Relaxed point defects in PdSi (Pnma)

Each is one defect in a periodic cell, named by the atoms that it adds and removes. Nearby atoms may have rearranged, and its site needn't be the most stable one. Unless it was free, the lattice is the bulk crystal's, which may come from another functional.

Sb in place of one Pd atom (Pd31SbSi32), relaxed in r2SCAN:
64
Lattice="-5.582 6.9017 -6.1317 5.582 6.9017 -6.1317 0 13.8034 -24.5268" pbc="T T T"
Si 0.97 24.996 -33.287
Pd -2.825 23.273 -32.585
Pd 2.768 23.336 -32.573
Pd -0.028 23.276 -31.836
Si 3.661 21.567 -31.213
Si -1.832 21.57 -31.101
Pd -0.013 21.572 -29.493
Si -0.992 19.858 -28.044
Si 4.621 19.626 -27.909
Si 0.976 18.177 -27.187
Si 0.96 21.571 -27.175
Pd -2.804 19.787 -26.418
Pd 2.772 19.877 -26.41
Pd -0.011 16.487 -25.764
Pd -0.015 19.878 -25.718
Si -1.787 18.109 -24.95
Si 3.779 18.119 -24.978
Si 1.887 16.53 -24.161
Si -3.778 16.383 -24.102
Pd 0.051 18.218 -23.38
Sb -0.019 14.673 -23.206
Pd -2.827 14.666 -22.675
Pd 2.786 14.669 -22.655
Si 4.59 16.382 -21.911
Si -0.96 16.617 -21.775
Si 1.142 14.669 -20.719
Pd -2.81 16.362 -20.277
Pd 2.779 16.453 -20.285
Pd -0.013 12.906 -19.497
Pd -0.014 16.427 -19.495
Si 3.755 14.669 -18.854
Si -1.804 14.668 -18.811
Si -3.762 12.972 -17.954
Si 1.834 12.929 -17.931
Pd 0.028 11.175 -17.234
Pd 0.026 14.666 -17.213
Pd -2.757 11.248 -16.492
Pd 2.822 11.183 -16.501
Si -0.961 12.922 -15.796
Si -4.614 11.242 -14.892
Si 0.977 11.159 -14.924
Si 0.951 14.667 -14.886
Pd -2.815 12.899 -14.178
Pd 2.757 12.964 -14.189
Pd -0.015 9.462 -13.452
Pd -0.013 12.849 -13.502
Si -1.786 11.228 -12.686
Si 3.779 11.219 -12.713
Si -3.749 9.505 -11.799
Si 1.819 9.463 -11.82
Pd 0.02 7.766 -11.109
Pd 0.05 11.122 -11.114
Pd -2.774 7.766 -10.373
Pd 2.817 7.766 -10.351
Si -0.981 6.07 -9.634
Si -0.98 9.463 -9.635
Si 0.982 7.767 -8.76
Pd -0.029 6.061 -7.309
Si -3.697 5.907 -5.763
Si 1.802 6.05 -5.706
Pd 0.028 4.357 -4.97
Pd -2.756 4.284 -4.228
Pd 2.821 4.349 -4.237
Si -0.961 2.61 -3.532

Sb in place of one Si atom (Pd32SbSi31), relaxed in r2SCAN:
64
Lattice="-5.582 6.9017 -6.1317 5.582 6.9017 -6.1317 0 13.8034 -24.5268" pbc="T T T"
Si 0.975 24.985 -33.293
Pd -2.812 23.276 -32.575
Pd 2.775 23.29 -32.563
Pd -0.019 23.282 -31.828
Si -1.776 21.568 -31.142
Si 3.749 21.568 -31.116
Pd 0.053 21.568 -29.488
Si 4.539 19.796 -28.063
Si -0.951 19.847 -28.021
Si 0.977 18.118 -27.146
Pd -2.755 19.737 -26.39
Pd 2.761 19.839 -26.416
Pd -0.017 16.394 -25.71
Pd -0.004 19.849 -25.686
Si 3.736 18.081 -24.955
Si -1.796 18.071 -24.943
Si -3.761 16.391 -24.084
Si 1.817 16.387 -24.11
Pd -0.017 14.666 -23.426
Pd 0.032 18.113 -23.362
Pd 2.9 14.666 -22.72
Pd -2.769 14.666 -22.623
Si -1.043 16.438 -21.931
Si -4.594 14.666 -21.009
Sb 0.987 14.666 -20.959
Pd -2.821 16.395 -20.284
Pd 2.827 16.497 -20.258
Pd -0.083 12.79 -19.494
Pd -0.083 16.542 -19.494
Si -1.827 14.666 -18.825
Si 3.776 14.666 -18.85
Si -3.768 12.944 -17.942
Si 1.796 12.928 -17.946
Pd 0.019 11.174 -17.204
Pd 0.007 14.666 -17.239
Pd -2.77 11.216 -16.501
Pd 2.808 11.233 -16.491
Si -0.951 9.485 -15.757
Si -0.974 12.934 -15.782
Si -4.607 11.249 -14.897
Si 0.977 11.214 -14.882
Si 0.97 14.666 -14.905
Pd -2.807 12.944 -14.167
Pd 2.77 12.958 -14.18
Pd -0.004 9.483 -13.423
Pd -0.017 12.938 -13.447
Si -1.796 11.261 -12.68
Si 3.736 11.251 -12.692
Si -3.786 9.503 -11.815
Si 1.814 9.487 -11.81
Pd 0.015 7.764 -11.094
Pd 0.032 11.219 -11.099
Pd -2.782 7.764 -10.388
Pd 2.811 7.764 -10.36
Si -0.976 6.045 -9.65
Si -0.976 9.483 -9.65
Si 0.98 7.764 -8.76
Pd -0.019 6.05 -7.302
Si -3.765 6.043 -5.714
Si 1.821 6.04 -5.689
Pd 0.019 4.355 -4.94
Pd -2.77 4.312 -4.238
Pd 2.808 4.296 -4.228
Si -0.974 2.595 -3.518

One interstitial H atom (HPd16Si16), relaxed in r2SCAN with the lattice free:
33
Lattice="5.6029 0 6.1078 5.6228 0 -6.126 -16.8385 6.9545 0.0273" pbc="T T T"
Si -9.177 6.1 -5.707
Pd -5.585 4.362 -4.955
Pd 2.832 0.869 -4.255
Si -0.988 2.594 -3.509
Si 0.998 0.89 -2.641
Si 6.61 0.88 -2.634
Si -4.615 4.354 -2.632
Pd -2.823 2.63 -1.914
Pd 2.789 2.615 -1.923
Pd -8.414 6.1 -1.887
Pd -0.011 2.62 -1.192
Pd -11.237 6.1 -1.164
Pd -5.6 6.1 -1.192
Si 3.815 0.913 -0.481
Si -7.459 4.334 -0.458
Si -1.798 4.332 -0.472
Si -3.786 2.614 0.434
Si 1.827 2.631 0.425
Si -9.399 6.1 0.437
H -5.326 6.1 0.609
Pd 5.631 0.882 1.143
Pd -0.011 0.961 1.177
Pd -5.624 4.283 1.186
Pd 2.819 0.89 1.87
Pd -8.404 4.376 1.88
Pd -2.794 4.355 1.879
Si -0.998 2.651 2.607
Si -12.204 6.1 2.617
Si -6.61 6.1 2.637
Si -4.626 4.364 3.501
Pd -8.443 6.1 4.216
Pd -0.021 2.625 4.925
Si 3.757 0.911 5.641
